Relaxed surfaces of CoPt (P63/mmc)

Miller indices refer to the conventional cell with roughly a = 5.4 Å, c = 12.9 Å. A slab's termination, or an adsorbate's site, needn't be the most stable one. Unless it was free, the lattice is the bulk crystal's, which may come from another functional.

A (0001) slab (12 Co and 12 Pt atoms, net moment 30.2 μB), relaxed in r2SCAN:
24
Lattice="5.3637 0 0 -2.6819 4.6451 0 0 0 24.7977" pbc="T T F"
Pt 0 1.546 7.103
Pt -1.343 3.872 7.103
Pt 1.343 3.872 7.103
Co 2.682 1.548 7.21
Co 1.41 0.814 9.165
Co 3.954 0.814 9.165
Co 2.682 3.017 9.165
Co 0 3.097 9.151
Co 2.682 1.548 11.195
Pt 0 1.555 11.229
Pt -1.335 3.868 11.229
Pt 1.335 3.868 11.229
Pt 1.347 0.777 13.569
Pt 4.017 0.777 13.569
Co 0 3.097 13.602
Pt 2.682 3.09 13.569
Co 2.682 1.548 15.646
Co 0 1.628 15.633
Co -1.272 3.831 15.633
Co 1.272 3.831 15.633
Co 0 3.097 17.587
Pt 1.339 0.773 17.695
Pt 4.025 0.773 17.695
Pt 2.682 3.099 17.695

A (0001) slab with O added as an adsorbate (36 Co, 1 O and 36 Pt atoms, net moment 89.5 μB), relaxed in r2SCAN with the first 36 atoms held:
73
Lattice="0 9.2902 0 -8.0456 4.6451 0 0 0 24.7977" pbc="T T F"
Pt 0 1.546 5.853
Pt -6.707 3.872 5.853
Pt -4.021 3.872 5.853
Pt -1.343 3.872 5.853
Pt -2.682 6.191 5.853
Pt -6.703 8.517 5.853
Pt -4.025 8.517 5.853
Pt -1.339 8.517 5.853
Pt -5.364 10.836 5.853
Co -2.682 1.548 5.96
Co -5.364 6.193 5.96
Co 0 6.193 5.96
Co -1.41 0.814 7.915
Co -2.682 3.017 7.915
Co -5.364 3.097 7.901
Co 0 3.097 7.901
Co -6.636 5.459 7.915
Co -4.092 5.459 7.915
Co -1.272 5.459 7.915
Co -5.364 7.662 7.915
Co -2.682 7.742 7.901
Co 0 7.662 7.915
Co -6.774 10.104 7.915
Co -3.954 10.104 7.915
Co -2.682 1.548 9.945
Co -5.364 6.193 9.945
Co 0 6.193 9.945
Pt 0 1.555 9.979
Pt -6.699 3.868 9.979
Pt -4.028 3.868 9.979
Pt -1.335 3.868 9.979
Pt -2.682 6.2 9.979
Pt -6.71 8.513 9.979
Pt -4.017 8.513 9.979
Pt -1.347 8.513 9.979
Pt -5.364 10.845 9.979
Pt -2.686 3.092 12.314
Co -0.006 3.097 12.349
Pt -6.7 5.422 12.322
Pt -4.029 5.418 12.314
Pt -1.337 5.422 12.331
Pt -5.367 7.732 12.313
Co -2.685 7.737 12.349
Pt 0 7.735 12.315
Pt -6.71 10.068 12.315
Pt -4.018 10.067 12.322
Pt -1.351 10.066 12.313
Co -5.362 3.098 12.366
Co -2.689 1.58 14.402
Co -0.011 1.622 14.368
Co -6.616 3.825 14.4
Co -4.088 3.833 14.398
Co -1.303 3.806 14.398
Co -5.34 6.171 14.402
Co -2.719 6.259 14.398
Co -6.795 8.476 14.367
Co -3.964 8.469 14.368
Co -1.421 8.458 14.367
Co -8.022 10.852 14.392
Co -5.359 10.938 14.4
Co -0.024 3.091 16.317
Co -2.699 7.724 16.317
Pt -6.748 5.449 16.429
Pt -1.323 5.43 16.438
Pt -0.013 7.744 16.436
Pt -5.396 7.752 16.42
Pt -4.019 10.012 16.429
Pt -1.348 10.031 16.42
Pt -6.71 10.052 16.436
Co -5.436 12.345 16.442
Pt -2.613 3.057 16.522
Pt -4.023 5.499 16.522
O -4.209 3.763 17.652

A (0001) slab with O added as an adsorbate (36 Co, 1 O and 36 Pt atoms, net moment 89.2 μB), relaxed in r2SCAN with the first 36 atoms held:
73
Lattice="0 9.2902 0 -8.0456 4.6451 0 0 0 24.7977" pbc="T T F"
Pt 0 1.546 5.853
Pt -6.707 3.872 5.853
Pt -4.021 3.872 5.853
Pt -1.343 3.872 5.853
Pt -2.682 6.191 5.853
Pt -6.703 8.517 5.853
Pt -4.025 8.517 5.853
Pt -1.339 8.517 5.853
Pt -5.364 10.836 5.853
Co -2.682 1.548 5.96
Co -5.364 6.193 5.96
Co 0 6.193 5.96
Co -1.41 0.814 7.915
Co -2.682 3.017 7.915
Co -5.364 3.097 7.901
Co 0 3.097 7.901
Co -6.636 5.459 7.915
Co -4.092 5.459 7.915
Co -1.272 5.459 7.915
Co -5.364 7.662 7.915
Co -2.682 7.742 7.901
Co 0 7.662 7.915
Co -6.774 10.104 7.915
Co -3.954 10.104 7.915
Co -2.682 1.548 9.945
Co -5.364 6.193 9.945
Co 0 6.193 9.945
Pt 0 1.555 9.979
Pt -6.699 3.868 9.979
Pt -4.028 3.868 9.979
Pt -1.335 3.868 9.979
Pt -2.682 6.2 9.979
Pt -6.71 8.513 9.979
Pt -4.017 8.513 9.979
Pt -1.347 8.513 9.979
Pt -5.364 10.845 9.979
Pt -1.352 0.78 12.319
Pt -2.683 3.091 12.327
Co -0.004 3.097 12.347
Pt -6.702 5.424 12.311
Pt -4.026 5.417 12.316
Pt -1.328 5.419 12.318
Pt -5.357 7.73 12.318
Co -2.684 7.745 12.347
Pt -0.003 7.737 12.311
Pt -6.705 10.069 12.316
Pt -4.018 10.069 12.327
Co -5.36 3.095 12.367
Co -2.694 1.555 14.425
Co -0.007 1.621 14.378
Co -6.627 3.826 14.378
Co -4.095 3.813 14.405
Co -1.293 3.817 14.392
Co -5.365 6.159 14.389
Co -2.681 6.274 14.365
Co -6.774 8.475 14.365
Co -3.952 8.502 14.392
Co -1.407 8.486 14.378
Co -8.016 10.857 14.389
Co -5.35 10.93 14.405
Co -0.011 3.096 16.307
Co -2.687 7.752 16.307
Co -5.393 3.113 16.447
Pt -6.702 5.417 16.438
Pt -1.332 5.446 16.422
Pt -3.996 5.461 16.432
Pt -5.383 7.721 16.422
Pt -6.727 10.02 16.432
Pt -8.043 12.386 16.438
Pt -1.307 0.754 16.457
Pt -2.596 3.132 16.522
Pt -4.011 9.973 16.522
O -4.202 2.426 17.673

A (0001) slab (36 Co and 36 Pt atoms, net moment 89 μB), relaxed in r2SCAN with the first 36 atoms held:
72
Lattice="0 9.2902 0 -8.0456 4.6451 0 0 0 24.7977" pbc="T T F"
Pt 0 1.546 5.853
Pt -6.707 3.872 5.853
Pt -4.021 3.872 5.853
Pt -1.343 3.872 5.853
Pt -2.682 6.191 5.853
Pt -6.703 8.517 5.853
Pt -4.025 8.517 5.853
Pt -1.339 8.517 5.853
Pt -5.364 10.836 5.853
Co -2.682 1.548 5.96
Co -5.364 6.193 5.96
Co 0 6.193 5.96
Co -1.41 0.814 7.915
Co -2.682 3.017 7.915
Co -5.364 3.097 7.901
Co 0 3.097 7.901
Co -6.636 5.459 7.915
Co -4.092 5.459 7.915
Co -1.272 5.459 7.915
Co -5.364 7.662 7.915
Co -2.682 7.742 7.901
Co 0 7.662 7.915
Co -6.774 10.104 7.915
Co -3.954 10.104 7.915
Co -2.682 1.548 9.945
Co -5.364 6.193 9.945
Co 0 6.193 9.945
Pt 0 1.555 9.979
Pt -6.699 3.868 9.979
Pt -4.028 3.868 9.979
Pt -1.335 3.868 9.979
Pt -2.682 6.2 9.979
Pt -6.71 8.513 9.979
Pt -4.017 8.513 9.979
Pt -1.347 8.513 9.979
Pt -5.364 10.845 9.979
Pt -1.348 0.778 12.318
Pt -2.682 3.089 12.316
Pt -6.701 5.422 12.318
Pt -4.03 5.423 12.316
Pt -1.337 5.421 12.32
Pt -5.364 7.734 12.318
Pt 0 7.734 12.316
Pt -6.712 10.068 12.316
Pt -4.019 10.066 12.318
Co -5.363 3.097 12.355
Co 0.001 3.097 12.356
Co -2.681 7.742 12.356
Co 0 1.626 14.385
Co -4.093 3.83 14.384
Co -1.276 3.829 14.385
Co -5.37 6.184 14.4
Co -0.004 6.191 14.399
Co -2.686 6.271 14.385
Co -6.775 8.479 14.384
Co -3.956 8.477 14.385
Co -1.409 8.474 14.384
Co -2.693 10.838 14.4
Co -5.365 10.916 14.385
Co -6.638 13.121 14.385
Co -5.364 3.096 16.335
Co 0 3.097 16.334
Co -2.682 7.742 16.334
Pt -1.34 0.773 16.448
Pt -6.71 5.417 16.449
Pt -1.345 5.417 16.447
Pt -5.364 7.743 16.448
Pt -4.027 10.061 16.449
Pt -2.681 3.099 16.451
Pt -4.02 5.419 16.451
Pt 0 7.743 16.45
Pt -6.704 10.064 16.45
